Relaxed structures from a DFT study of W on Mo's site beside an adatom of H in free-standing monolayer 2H-MoSe2

They can include metastable forms and reference structures, such as a clean host or a free molecule. Learned potentials proposed many of the starting structures, and made any amorphous part.

A slab (HMo35Se72W, charge +1), relaxed in HSE06:
109
Lattice="19.6876 0 0 -9.8438 17.05 0 0 0 19" pbc="T T F"
Se 8.203 4.736 7.75
Se -0.002 1.895 7.783
Se 3.283 1.899 7.76
Se 6.564 1.897 7.751
Se 9.846 1.896 7.757
Se 13.129 1.893 7.777
Se 16.407 1.884 7.818
Se -1.64 4.733 7.771
Se 1.642 4.732 7.762
Se 4.923 4.737 7.751
Se 11.484 4.734 7.757
Se 14.765 4.732 7.769
Se -3.281 7.574 7.757
Se 0.002 7.576 7.755
Se 3.283 7.576 7.753
Se 6.563 7.577 7.752
Se 9.842 7.576 7.751
Se 13.124 7.576 7.752
Se -4.923 10.42 7.752
Se -1.639 10.419 7.752
Se 1.645 10.419 7.755
Se 4.926 10.42 7.762
Se 8.2 10.418 7.762
Se 11.482 10.418 7.755
Se -6.569 13.264 7.761
Se -3.281 13.263 7.752
Se 0.006 13.263 7.757
Se 3.289 13.262 7.772
Se 6.567 13.265 7.787
Se 9.837 13.259 7.776
Se -8.204 16.106 7.773
Se -4.922 16.106 7.754
Se -1.639 16.105 7.752
Se 1.646 16.106 7.769
Se 4.936 16.109 7.819
Se 8.201 16.102 7.826
W 0.021 0.009 9.449
Mo 3.294 0.008 9.414
Mo 6.565 0.002 9.402
Mo 9.84 0.003 9.409
Mo 13.113 0.005 9.438
Mo 1.651 2.845 9.422
Mo 4.927 2.845 9.405
Mo 8.203 2.844 9.403
Mo 11.481 2.844 9.415
Mo -1.635 2.854 9.441
Mo 14.754 2.852 9.438
Mo -3.281 5.686 9.416
Mo 0.005 5.686 9.412
Mo 3.285 5.684 9.406
Mo 6.563 5.683 9.402
Mo 9.841 5.683 9.403
Mo 13.12 5.687 9.409
Mo -4.923 8.525 9.403
Mo -1.639 8.525 9.404
Mo 1.643 8.524 9.404
Mo 4.923 8.522 9.406
Mo 8.202 8.52 9.406
Mo 11.483 8.522 9.403
Mo -6.563 11.365 9.405
Mo -3.281 11.367 9.401
Mo 0.001 11.366 9.404
Mo 3.282 11.361 9.413
Mo 6.563 11.361 9.423
Mo 9.844 11.356 9.414
Mo -4.922 14.211 9.405
Mo -1.64 14.21 9.403
Mo 1.641 14.208 9.416
Mo 4.921 14.197 9.442
Mo 11.484 14.203 9.422
Mo 16.415 -0.001 9.5
Mo 8.208 14.185 9.453
Se 0.021 1.917 11.094
Se 3.3 1.901 11.065
Se 6.566 1.896 11.054
Se 9.834 1.898 11.06
Se 13.103 1.907 11.084
Se 16.399 1.99 11.104
Se 1.651 4.746 11.064
Se 4.927 4.739 11.056
Se 8.202 4.737 11.054
Se 11.476 4.744 11.059
Se -1.633 4.764 11.075
Se 14.754 4.764 11.072
Se -3.282 7.588 11.058
Se 0.003 7.585 11.057
Se 3.283 7.576 11.056
Se 6.563 7.572 11.056
Se 9.843 7.574 11.054
Se 13.123 7.583 11.056
Se -4.92 10.42 11.053
Se -1.641 10.421 11.053
Se 1.637 10.414 11.058
Se 4.918 10.405 11.064
Se 8.206 10.402 11.065
Se 11.491 10.408 11.058
Se 3.265 13.241 11.074
Se 6.558 13.232 11.094
Se 9.868 13.224 11.082
Se -6.553 13.255 11.06
Se -3.28 13.26 11.053
Se -0.006 13.257 11.058
Se -8.16 16.098 11.083
Se -4.909 16.104 11.058
Se -1.645 16.103 11.055
Se 1.613 16.1 11.071
Se 4.842 16.064 11.103
Se 8.346 16.019 11.159
H 6.846 16.898 11.25

A slab (HMo35Se72W, net moment 1 μB), relaxed in HSE06:
109
Lattice="19.6876 0 0 -9.8438 17.05 0 0 0 19" pbc="T T F"
Se 13.096 1.873 7.235
Se 14.77 4.771 7.235
Se -0.015 1.903 7.312
Se 3.28 1.896 7.278
Se 6.559 1.891 7.267
Se 9.832 1.886 7.258
Se 16.41 1.892 7.337
Se -1.635 4.714 7.315
Se 1.638 4.735 7.288
Se 4.918 4.737 7.272
Se 8.198 4.735 7.26
Se 11.482 4.737 7.254
Se -3.272 7.574 7.283
Se 0.001 7.57 7.291
Se 3.279 7.578 7.281
Se 6.559 7.58 7.269
Se 9.842 7.582 7.26
Se 13.126 7.592 7.258
Se -4.917 10.421 7.272
Se -1.636 10.417 7.283
Se 1.642 10.419 7.285
Se 4.921 10.421 7.281
Se 8.2 10.422 7.273
Se 11.485 10.424 7.267
Se -6.564 13.263 7.274
Se -3.279 13.26 7.276
Se 0.004 13.258 7.283
Se 3.288 13.264 7.292
Se 6.562 13.264 7.289
Se 9.842 13.261 7.278
Se -8.207 16.105 7.282
Se -4.924 16.103 7.274
Se -1.64 16.097 7.272
Se 1.648 16.096 7.284
Se 4.944 16.109 7.315
Se 8.189 16.112 7.312
Mo 14.706 2.876 8.847
Mo 3.286 0.002 8.929
Mo 6.563 -0.001 8.92
Mo 9.842 0 8.921
Mo 1.657 2.845 8.94
Mo 4.927 2.842 8.922
Mo 8.201 2.841 8.912
Mo 11.473 2.835 8.9
Mo -3.276 5.681 8.937
Mo 0.005 5.68 8.949
Mo 3.284 5.684 8.931
Mo 6.564 5.683 8.916
Mo 9.842 5.685 8.905
Mo 13.125 5.696 8.9
Mo -4.923 8.526 8.921
Mo -1.639 8.526 8.936
Mo 1.643 8.524 8.935
Mo 4.923 8.524 8.927
Mo 8.204 8.524 8.917
Mo 11.484 8.527 8.912
Mo -6.561 11.366 8.921
Mo -3.28 11.366 8.927
Mo 0.001 11.366 8.934
Mo 3.283 11.365 8.936
Mo 6.563 11.364 8.932
Mo 9.846 11.363 8.923
Mo -4.922 14.208 8.924
Mo -1.64 14.207 8.927
Mo 1.64 14.206 8.936
Mo 4.927 14.206 8.95
Mo 8.209 14.192 8.94
Mo 11.485 14.203 8.93
Mo 3.286 17.046 8.938
Mo 16.411 0.001 8.997
Mo -1.639 2.837 8.997
W -9.836 17.046 8.952
Se 11.485 4.736 10.546
Se 0.041 1.895 10.605
Se 3.301 1.894 10.581
Se 6.569 1.895 10.568
Se 9.843 1.9 10.563
Se 13.124 1.912 10.554
Se 1.656 4.738 10.592
Se 4.932 4.736 10.573
Se 8.209 4.736 10.561
Se 14.75 4.728 10.554
Se -1.643 4.759 10.608
Se -3.289 7.581 10.58
Se 0.003 7.584 10.589
Se 3.288 7.578 10.581
Se 6.569 7.574 10.57
Se 9.846 7.573 10.561
Se 13.12 7.575 10.563
Se -4.924 10.418 10.573
Se -1.643 10.422 10.583
Se 1.641 10.419 10.585
Se 4.925 10.413 10.582
Se 8.208 10.411 10.573
Se 11.488 10.413 10.569
Se 6.568 13.247 10.593
Se 9.855 13.244 10.582
Se -6.559 13.256 10.575
Se -3.282 13.261 10.576
Se -0.003 13.262 10.584
Se 3.278 13.255 10.59
Se -8.185 16.093 10.592
Se -4.916 16.102 10.575
Se -1.64 16.105 10.573
Se 1.634 16.107 10.58
Se 4.901 16.093 10.609
Se 8.224 16.068 10.606
Se 16.498 1.841 10.781
H 17.506 1.261 11.765

A slab (HMo35Se72W, net moment 1 μB), relaxed in HSE06:
109
Lattice="19.6876 0 0 -9.8438 17.05 0 0 0 19" pbc="T T F"
Se 16.406 1.931 7.236
Se 4.894 16.083 7.236
Se 0.007 1.877 7.311
Se 3.281 1.896 7.292
Se 6.558 1.894 7.279
Se 9.837 1.894 7.265
Se 13.12 1.897 7.257
Se -1.634 4.733 7.286
Se 1.642 4.73 7.293
Se 4.921 4.737 7.285
Se 8.2 4.738 7.275
Se 11.481 4.742 7.266
Se 14.764 4.753 7.262
Se -3.278 7.581 7.278
Se 0.003 7.576 7.286
Se 3.282 7.578 7.288
Se 6.562 7.58 7.285
Se 9.841 7.582 7.28
Se 13.125 7.585 7.274
Se -4.924 10.423 7.283
Se -1.641 10.419 7.282
Se 1.643 10.418 7.286
Se 4.928 10.422 7.294
Se 8.201 10.422 7.294
Se 11.483 10.423 7.287
Se -6.571 13.264 7.294
Se -3.287 13.261 7.283
Se -0.002 13.257 7.277
Se 3.288 13.256 7.286
Se 6.586 13.266 7.316
Se 9.833 13.267 7.317
Se -8.214 16.105 7.315
Se -4.927 16.103 7.286
Se -1.648 16.099 7.274
Se 1.626 16.095 7.261
Se 8.208 16.097 7.337
Mo 16.347 0.039 8.85
Mo 3.294 0.007 8.945
Mo 6.564 -0.001 8.93
Mo 9.84 -0.001 8.917
Mo -1.641 2.839 8.939
Mo 4.925 2.844 8.936
Mo 8.204 2.842 8.923
Mo 11.481 2.843 8.909
Mo 14.763 2.856 8.903
Mo -3.284 5.685 8.924
Mo 0.001 5.684 8.938
Mo 3.283 5.683 8.938
Mo 6.564 5.683 8.932
Mo 9.844 5.683 8.923
Mo 13.124 5.687 8.918
Mo -4.922 8.526 8.928
Mo -1.64 8.525 8.932
Mo 1.641 8.525 8.937
Mo 4.923 8.524 8.939
Mo 8.203 8.523 8.937
Mo 11.486 8.523 8.93
Mo -6.561 11.366 8.939
Mo -3.281 11.366 8.933
Mo 0 11.366 8.932
Mo 3.28 11.365 8.938
Mo 9.846 11.354 8.946
Mo -4.923 14.208 8.939
Mo -1.641 14.208 8.928
Mo 1.638 14.21 8.924
Mo 4.928 14.206 8.938
Mo 3.269 17.044 8.901
Mo 1.648 2.841 8.951
Mo 6.566 11.364 8.952
Mo -8.2 14.2 8.96
Mo 8.214 14.2 8.998
W -9.837 17.048 8.994
Se 13.125 1.894 10.548
Se -0.002 1.92 10.612
Se 3.296 1.901 10.597
Se 6.571 1.895 10.579
Se 9.849 1.895 10.566
Se 16.388 1.889 10.558
Se -1.649 4.738 10.582
Se 1.643 4.742 10.592
Se 4.927 4.738 10.586
Se 8.208 4.733 10.576
Se 11.486 4.731 10.567
Se 14.76 4.734 10.567
Se -3.283 7.576 10.578
Se -0.002 7.579 10.586
Se 3.281 7.578 10.588
Se 6.564 7.573 10.586
Se 9.848 7.57 10.579
Se 13.127 7.572 10.576
Se -4.918 10.415 10.583
Se -1.64 10.419 10.582
Se 1.638 10.42 10.586
Se 4.917 10.415 10.592
Se 8.205 10.406 10.597
Se 11.493 10.406 10.589
Se 9.864 13.225 10.611
Se -6.551 13.253 10.598
Se -3.277 13.261 10.583
Se 0.001 13.264 10.578
Se 3.275 13.267 10.581
Se 6.541 13.252 10.61
Se -8.164 16.101 10.611
Se -4.909 16.103 10.588
Se -1.635 16.104 10.575
Se 1.64 16.108 10.566
Se 4.921 16.123 10.554
Se 8.293 16.05 10.776
H 9.301 15.473 11.764

A slab (HMo35Se72W, charge -1), relaxed in r2SCAN+rVV10:
109
Lattice="19.822 0 0 -9.911 17.1663 0 0 0 19" pbc="T T F"
Se 13.211 1.909 7.247
Se 16.517 1.935 7.222
Se 4.934 16.197 7.223
Se -0.001 1.878 7.304
Se 3.298 1.904 7.282
Se 6.601 1.905 7.272
Se 9.905 1.906 7.259
Se -1.646 4.762 7.272
Se 1.647 4.755 7.285
Se 4.951 4.768 7.277
Se 8.255 4.771 7.269
Se 11.561 4.774 7.26
Se 14.867 4.78 7.254
Se -3.301 7.632 7.268
Se 0.002 7.627 7.277
Se 3.303 7.629 7.281
Se 6.605 7.635 7.278
Se 9.909 7.636 7.273
Se 13.215 7.635 7.267
Se -4.957 10.494 7.274
Se -1.652 10.489 7.273
Se 1.653 10.488 7.277
Se 4.963 10.501 7.287
Se 8.258 10.5 7.284
Se 11.563 10.496 7.277
Se -0.003 13.346 7.268
Se 3.309 13.347 7.272
Se -6.617 13.356 7.287
Se -3.31 13.351 7.275
Se 6.63 13.365 7.305
Se 9.901 13.366 7.31
Se -8.283 16.213 7.314
Se -4.963 16.21 7.276
Se -1.658 16.209 7.267
Se 1.641 16.205 7.253
Se 8.279 16.198 7.293
Mo 16.492 0.02 8.823
Mo 3.314 0.002 8.939
Mo 1.656 2.852 8.948
Mo 4.955 2.86 8.934
Mo 8.259 2.86 8.922
Mo 11.561 2.862 8.909
Mo 14.868 2.867 8.898
Mo 18.152 2.854 8.925
Mo -3.304 5.723 8.92
Mo -0.004 5.722 8.935
Mo 3.301 5.72 8.936
Mo 6.606 5.723 8.93
Mo 9.911 5.723 8.923
Mo 13.216 5.723 8.918
Mo -4.954 8.583 8.926
Mo -1.652 8.583 8.93
Mo 1.649 8.583 8.936
Mo 4.954 8.586 8.937
Mo 8.259 8.586 8.934
Mo 11.566 8.584 8.929
Mo -6.605 11.443 8.938
Mo -3.303 11.442 8.93
Mo -0.001 11.443 8.93
Mo 3.299 11.446 8.935
Mo 6.615 11.448 8.949
Mo 9.918 11.436 8.94
Mo -4.956 14.304 8.937
Mo -1.652 14.303 8.926
Mo 1.649 14.304 8.92
Mo 4.951 14.321 8.925
Mo -3.304 17.162 8.928
Mo -0.001 17.164 8.917
Mo 3.299 17.161 8.896
Mo -8.255 14.297 8.964
Mo 8.283 14.331 9.002
W 9.888 17.138 8.999
Se -0.014 1.919 10.607
Se 3.311 1.906 10.601
Se 6.613 1.905 10.583
Se 9.917 1.906 10.572
Se 13.22 1.903 10.552
Se 16.509 1.869 10.556
Se -1.664 4.759 10.582
Se 1.648 4.767 10.594
Se 4.957 4.768 10.589
Se 8.263 4.766 10.581
Se 11.566 4.763 10.573
Se 14.867 4.758 10.572
Se -3.305 7.624 10.582
Se -0.004 7.629 10.591
Se 3.302 7.63 10.591
Se 6.608 7.629 10.59
Se 9.914 7.626 10.584
Se 13.218 7.623 10.581
Se -4.951 10.485 10.588
Se -1.652 10.489 10.587
Se 1.648 10.492 10.592
Se 4.952 10.494 10.595
Se 8.264 10.488 10.601
Se 11.571 10.482 10.596
Se -6.594 13.343 10.606
Se -3.299 13.35 10.587
Se 9.928 13.334 10.626
Se 0.002 13.354 10.582
Se 3.303 13.365 10.582
Se 6.589 13.359 10.607
Se -8.24 16.208 10.622
Se -4.947 16.211 10.596
Se -1.646 16.212 10.58
Se 1.661 16.216 10.57
Se 4.985 16.241 10.551
Se 8.374 16.145 10.811
H 9.479 15.482 11.778

A slab (HMo35Se72W, charge -1, net moment 2 μB), relaxed in r2SCAN+rVV10:
109
Lattice="19.822 0 0 -9.911 17.1663 0 0 0 19" pbc="T T F"
Se -0.016 1.913 7.738
Se 3.299 1.909 7.709
Se 6.609 1.904 7.699
Se 9.921 1.907 7.71
Se 13.232 1.916 7.741
Se -1.657 4.748 7.736
Se 1.649 4.756 7.707
Se 4.955 4.762 7.694
Se 8.262 4.761 7.695
Se 11.567 4.758 7.708
Se 14.872 4.752 7.735
Se -3.303 7.616 7.705
Se -0.002 7.619 7.696
Se 3.302 7.619 7.686
Se 6.608 7.619 7.683
Se 9.915 7.62 7.687
Se 13.219 7.621 7.696
Se -4.953 10.486 7.687
Se -1.654 10.486 7.687
Se 1.648 10.483 7.68
Se 4.956 10.483 7.675
Se 8.261 10.482 7.675
Se 11.569 10.483 7.681
Se 3.293 13.343 7.679
Se 6.61 13.348 7.678
Se 9.923 13.34 7.68
Se -6.605 13.352 7.687
Se -3.304 13.351 7.69
Se -0.003 13.352 7.687
Se -8.26 16.221 7.705
Se -4.955 16.216 7.696
Se -1.652 16.214 7.696
Se 1.652 16.219 7.705
Se 4.928 16.199 7.68
Se 8.292 16.199 7.679
Se 16.515 1.897 7.807
Mo 6.608 5.717 9.345
Mo -1.653 8.586 9.35
Mo 1.655 8.582 9.34
Mo 4.956 8.58 9.335
Mo 8.261 8.579 9.335
Mo 11.562 8.583 9.341
Mo -6.606 11.442 9.34
Mo -3.304 11.442 9.342
Mo -0.001 11.441 9.339
Mo 3.303 11.433 9.332
Mo 6.609 11.436 9.329
Mo 9.913 11.431 9.333
Mo -8.255 14.297 9.345
Mo -4.956 14.305 9.346
Mo -1.652 14.303 9.346
Mo 1.647 14.3 9.344
Mo 4.947 14.289 9.333
Mo 8.274 14.288 9.335
Mo 6.609 17.072 9.316
Mo -1.63 2.878 9.432
Mo 1.656 2.861 9.376
Mo 4.962 2.86 9.355
Mo 8.257 2.859 9.355
Mo 11.564 2.862 9.377
Mo 14.842 2.885 9.432
Mo -3.303 5.729 9.382
Mo 0.01 5.723 9.364
Mo 3.306 5.718 9.351
Mo 9.91 5.72 9.352
Mo 13.206 5.727 9.365
Mo -4.952 8.586 9.35
W -9.905 17.164 9.375
Mo -6.6 17.162 9.359
Mo -3.303 17.163 9.353
Mo -0.005 17.158 9.359
Mo 3.296 17.162 9.375
Se 3.318 1.904 11.017
Se 6.609 1.903 11.01
Se 9.901 1.902 11.017
Se 13.19 1.894 11.048
Se -1.627 4.82 11.047
Se 1.666 4.774 11.021
Se 4.961 4.77 11.006
Se 8.256 4.77 11.006
Se 11.551 4.777 11.021
Se 14.842 4.824 11.049
Se -3.302 7.65 11.017
Se 0.009 7.644 11.005
Se 3.308 7.633 10.996
Se 6.608 7.63 10.992
Se 9.908 7.634 10.997
Se 13.208 7.646 11.006
Se -4.956 10.496 10.999
Se -1.65 10.495 10.999
Se 1.654 10.489 10.992
Se 4.959 10.487 10.987
Se 8.257 10.485 10.988
Se 11.562 10.488 10.993
Se -6.607 13.345 10.999
Se -3.304 13.347 10.999
Se -0.001 13.344 10.998
Se 3.301 13.335 10.992
Se 6.61 13.337 10.982
Se 9.916 13.331 10.994
Se -8.247 16.198 11.014
Se -4.95 16.205 11.01
Se -1.657 16.204 11.01
Se 1.64 16.196 11.014
Se 4.934 16.171 11.008
Se 8.287 16.172 11.013
Se 0.027 1.892 11.051
H 16.51 0.711 11.209
Se 16.517 2.237 11.325

A slab (HMo35Se72W, charge -1), relaxed in r2SCAN+rVV10:
109
Lattice="19.822 0 0 -9.911 17.1663 0 0 0 19" pbc="T T F"
Se 9.902 1.899 7.249
Se 13.193 1.891 7.218
Se 11.561 4.769 7.241
Se 14.869 4.796 7.217
Se 13.217 7.641 7.249
Se -0.019 1.904 7.311
Se 3.303 1.904 7.273
Se 6.604 1.902 7.264
Se 16.539 1.895 7.291
Se -1.652 4.738 7.303
Se 1.644 4.76 7.282
Se 4.95 4.765 7.27
Se 8.254 4.766 7.255
Se -3.295 7.626 7.268
Se -0.004 7.615 7.284
Se 3.299 7.627 7.276
Se 6.604 7.631 7.266
Se 9.91 7.634 7.255
Se -4.951 10.494 7.265
Se -1.648 10.488 7.275
Se 1.652 10.489 7.278
Se 4.955 10.495 7.275
Se 8.258 10.496 7.27
Se 11.565 10.495 7.264
Se 0.003 13.349 7.274
Se -6.608 13.355 7.272
Se -3.302 13.35 7.271
Se 3.314 13.362 7.284
Se 6.61 13.361 7.281
Se 9.914 13.353 7.272
Se -8.266 16.216 7.284
Se -4.959 16.211 7.272
Se -1.653 16.206 7.265
Se 1.659 16.207 7.268
Se 4.981 16.227 7.302
Se 8.252 16.229 7.311
Mo 14.841 2.877 8.815
Mo 3.309 0 8.936
Mo 9.91 -0.002 8.916
Mo 13.212 0.014 8.921
Mo 1.668 2.855 8.938
Mo 4.959 2.856 8.926
Mo 8.261 2.858 8.913
Mo 11.559 2.855 8.892
Mo 0.002 5.711 8.946
Mo 3.302 5.718 8.932
Mo 6.608 5.72 8.919
Mo 9.911 5.722 8.904
Mo 13.217 5.727 8.892
Mo 16.503 5.718 8.921
Mo -4.955 8.584 8.916
Mo -1.654 8.584 8.933
Mo 1.65 8.581 8.934
Mo 4.955 8.583 8.928
Mo 8.261 8.582 8.919
Mo 11.566 8.582 8.913
Mo -6.604 11.443 8.923
Mo -3.302 11.444 8.927
Mo 0 11.444 8.933
Mo 3.305 11.446 8.934
Mo 6.609 11.446 8.931
Mo 9.916 11.442 8.926
Mo -8.258 14.3 8.935
Mo -4.953 14.304 8.928
Mo -1.651 14.303 8.927
Mo 1.65 14.306 8.932
Mo 4.966 14.309 8.946
Mo 8.272 14.293 8.937
Mo -3.302 17.163 8.923
Mo 16.537 0.032 9.001
Mo 18.151 2.827 9.001
W -9.901 17.16 8.962
Se 13.246 1.934 10.547
Se 14.858 4.728 10.548
Se 11.57 4.763 10.547
Se 0.025 1.898 10.622
Se 3.32 1.904 10.596
Se 6.618 1.906 10.578
Se 9.923 1.91 10.566
Se -1.668 4.78 10.604
Se 1.658 4.762 10.598
Se 4.962 4.766 10.581
Se 8.268 4.767 10.568
Se -3.315 7.621 10.578
Se -0.004 7.628 10.592
Se 3.305 7.627 10.587
Se 6.613 7.626 10.577
Se 9.916 7.622 10.568
Se 13.218 7.617 10.566
Se -4.955 10.485 10.579
Se -1.655 10.491 10.59
Se 1.652 10.49 10.589
Se 4.958 10.489 10.587
Se 8.264 10.485 10.58
Se 11.568 10.482 10.577
Se -6.602 13.345 10.585
Se 6.616 13.348 10.597
Se 9.921 13.338 10.595
Se -3.302 13.35 10.585
Se -0.002 13.353 10.589
Se 3.303 13.355 10.591
Se -8.243 16.203 10.604
Se -4.948 16.21 10.586
Se -1.647 16.215 10.579
Se 1.653 16.225 10.578
Se 4.937 16.22 10.604
Se 8.28 16.194 10.621
Se 16.637 1.838 10.816
H 17.743 1.199 11.783

A slab (HMo35Se72W, charge -1), relaxed in HSE06:
109
Lattice="19.6876 0 0 -9.8438 17.05 0 0 0 19" pbc="T T F"
Se 13.094 1.872 7.219
Se 11.481 4.738 7.247
Se 14.77 4.775 7.219
Se -0.021 1.897 7.32
Se 3.279 1.893 7.284
Se 6.558 1.891 7.272
Se 9.831 1.886 7.255
Se 16.428 1.882 7.303
Se -1.641 4.705 7.317
Se 1.632 4.731 7.292
Se 4.915 4.735 7.279
Se 8.196 4.735 7.263
Se -3.273 7.578 7.276
Se -0.004 7.564 7.296
Se 3.276 7.577 7.286
Se 6.557 7.581 7.275
Se 9.842 7.584 7.263
Se 13.126 7.593 7.255
Se -4.918 10.425 7.273
Se -1.637 10.418 7.285
Se 1.641 10.419 7.289
Se 4.92 10.425 7.286
Se 8.2 10.426 7.279
Se 11.485 10.425 7.272
Se -6.564 13.265 7.28
Se -3.281 13.261 7.28
Se 0.003 13.259 7.285
Se 3.29 13.271 7.296
Se 6.563 13.27 7.292
Se 9.844 13.264 7.283
Se -8.207 16.105 7.29
Se -4.926 16.102 7.28
Se -1.643 16.097 7.273
Se 1.645 16.095 7.276
Se 4.948 16.119 7.316
Se 8.19 16.119 7.321
Mo 14.731 2.862 8.801
Mo 3.288 0 8.937
Mo 9.841 -0.001 8.917
Mo 13.117 0.01 8.922
Mo 1.656 2.841 8.942
Mo 4.925 2.839 8.928
Mo 8.203 2.839 8.913
Mo 11.478 2.836 8.889
Mo 3.28 5.682 8.935
Mo 6.563 5.683 8.92
Mo 9.842 5.684 8.903
Mo 13.127 5.691 8.889
Mo 16.393 5.685 8.921
Mo -4.923 8.528 8.917
Mo -1.644 8.527 8.935
Mo 1.638 8.524 8.938
Mo 4.921 8.525 8.931
Mo 8.204 8.525 8.92
Mo 11.486 8.526 8.913
Mo -6.56 11.367 8.924
Mo -3.281 11.367 8.929
Mo -0.001 11.367 8.937
Mo 3.281 11.369 8.938
Mo 6.563 11.369 8.935
Mo 9.848 11.365 8.928
Mo -8.201 14.202 8.937
Mo -4.921 14.208 8.929
Mo -1.641 14.208 8.929
Mo 1.637 14.21 8.935
Mo 8.212 14.194 8.942
Mo -3.28 17.048 8.924
Mo 16.425 0.031 9.008
Mo 18.029 2.809 9.008
Mo 0.002 5.674 8.951
Mo 4.931 14.211 8.951
W -9.832 17.043 8.964
Se 13.158 1.925 10.535
Se 11.493 4.731 10.536
Se 14.755 4.693 10.535
Se 0.031 1.89 10.617
Se 3.298 1.893 10.588
Se 6.572 1.895 10.571
Se 9.856 1.899 10.558
Se 1.648 4.733 10.595
Se 4.929 4.735 10.576
Se 8.212 4.735 10.561
Se -1.661 4.753 10.6
Se -3.295 7.573 10.573
Se -0.005 7.578 10.588
Se 3.283 7.577 10.583
Se 6.568 7.575 10.572
Se 9.849 7.57 10.561
Se 13.127 7.565 10.558
Se -4.923 10.414 10.573
Se -1.645 10.421 10.585
Se 1.639 10.42 10.586
Se 4.923 10.418 10.583
Se 8.208 10.413 10.576
Se 11.489 10.411 10.571
Se 9.853 13.247 10.589
Se -6.557 13.255 10.579
Se -3.281 13.261 10.579
Se -0.003 13.264 10.585
Se 3.278 13.265 10.588
Se 6.569 13.256 10.595
Se -8.182 16.091 10.601
Se -4.914 16.101 10.58
Se -1.637 16.106 10.573
Se 1.638 16.117 10.573
Se 4.897 16.112 10.6
Se 8.223 16.078 10.617
Se 16.531 1.822 10.83
H 17.62 1.192 11.781

A slab (HMo35Se72W, charge -1), relaxed in HSE06:
109
Lattice="19.6876 0 0 -9.8438 17.05 0 0 0 19" pbc="T T F"
Se 13.121 1.896 7.249
Se 16.407 1.931 7.221
Se 4.892 16.08 7.221
Se 0.001 1.868 7.31
Se 3.276 1.893 7.288
Se 6.557 1.893 7.278
Se 9.838 1.893 7.264
Se -1.635 4.734 7.277
Se 1.637 4.725 7.292
Se 4.918 4.737 7.284
Se 8.199 4.739 7.275
Se 11.483 4.742 7.265
Se 14.766 4.75 7.258
Se -3.278 7.582 7.274
Se 0.002 7.576 7.284
Se 3.281 7.578 7.287
Se 6.561 7.583 7.285
Se 9.842 7.584 7.279
Se 13.125 7.584 7.273
Se -4.923 10.422 7.28
Se -1.641 10.418 7.279
Se 1.642 10.417 7.284
Se 4.929 10.429 7.293
Se 8.201 10.428 7.29
Se 11.485 10.425 7.283
Se -6.571 13.264 7.291
Se -3.287 13.26 7.28
Se -0.004 13.255 7.273
Se 3.284 13.254 7.275
Se 6.587 13.275 7.314
Se 9.834 13.275 7.318
Se -8.224 16.102 7.319
Se -4.929 16.1 7.282
Se -1.647 16.099 7.271
Se 1.628 16.095 7.256
Se 8.222 16.085 7.298
Mo 16.372 0.023 8.806
Mo 3.293 0.003 8.939
Mo 1.647 2.836 8.947
Mo 4.922 2.841 8.933
Mo 8.203 2.841 8.92
Mo 11.482 2.842 8.905
Mo 14.767 2.849 8.892
Mo 18.032 2.841 8.922
Mo -3.282 5.686 8.918
Mo -0.003 5.684 8.934
Mo 3.279 5.683 8.936
Mo 6.562 5.684 8.929
Mo 9.844 5.684 8.921
Mo 13.127 5.685 8.915
Mo -4.92 8.525 8.925
Mo -1.641 8.525 8.929
Mo 1.639 8.525 8.935
Mo 4.921 8.527 8.936
Mo 8.203 8.527 8.934
Mo 11.488 8.525 8.928
Mo -6.559 11.365 8.936
Mo -3.28 11.365 8.929
Mo -0.002 11.366 8.928
Mo 3.277 11.368 8.934
Mo 6.569 11.368 8.948
Mo 9.849 11.357 8.939
Mo -4.922 14.206 8.935
Mo -1.641 14.206 8.924
Mo 1.636 14.207 8.916
Mo 4.913 14.219 8.92
Mo -3.281 17.046 8.926
Mo -0.001 17.047 8.914
Mo 3.274 17.044 8.89
Mo -8.195 14.197 8.962
Mo 8.228 14.23 9.004
W 9.824 17.022 9.002
Se 13.132 1.889 10.539
Se 16.397 1.851 10.539
Se 4.954 16.133 10.535
Se -0.015 1.913 10.601
Se 3.29 1.894 10.593
Se 6.569 1.893 10.574
Se 9.851 1.893 10.562
Se -1.653 4.729 10.573
Se 1.637 4.737 10.587
Se 4.924 4.737 10.581
Se 8.208 4.733 10.572
Se 11.489 4.729 10.563
Se 14.767 4.724 10.561
Se -3.283 7.573 10.574
Se -0.005 7.578 10.583
Se 3.28 7.579 10.584
Se 6.563 7.577 10.582
Se 9.848 7.573 10.575
Se 13.129 7.571 10.572
Se -4.917 10.414 10.579
Se -1.641 10.419 10.579
Se 1.637 10.422 10.583
Se 4.918 10.423 10.587
Se 8.207 10.415 10.593
Se 11.493 10.41 10.586
Se 9.865 13.237 10.614
Se -6.547 13.251 10.597
Se -3.276 13.26 10.578
Se 0.002 13.264 10.572
Se 3.278 13.274 10.572
Se 6.538 13.268 10.597
Se -8.175 16.096 10.613
Se -4.912 16.101 10.586
Se -1.634 16.103 10.571
Se 1.651 16.107 10.558
Se 8.329 16.025 10.826
H 9.418 15.38 11.779
